Relaxed crystal structures

FeVO4 (Cc), relaxed in r2SCAN:
{"group": "Cc", "cell": {"a": 5.823, "b": 9.178, "c": 5.458, "beta": 121.81}, "sites": [["Fe", "4a", 0, 0.1376, 0], ["V", "4a", 0.038, 0.3734, 0.5413], ["O", "4a", 0.1362, 0.2806, 0.2917], ["O", "4a", 0.1531, 0.2283, 0.7809], ["O", "4a", 0.3291, 0.4748, 0.6823], ["O", "4a", 0.3506, 0.0317, 0.1535]]}
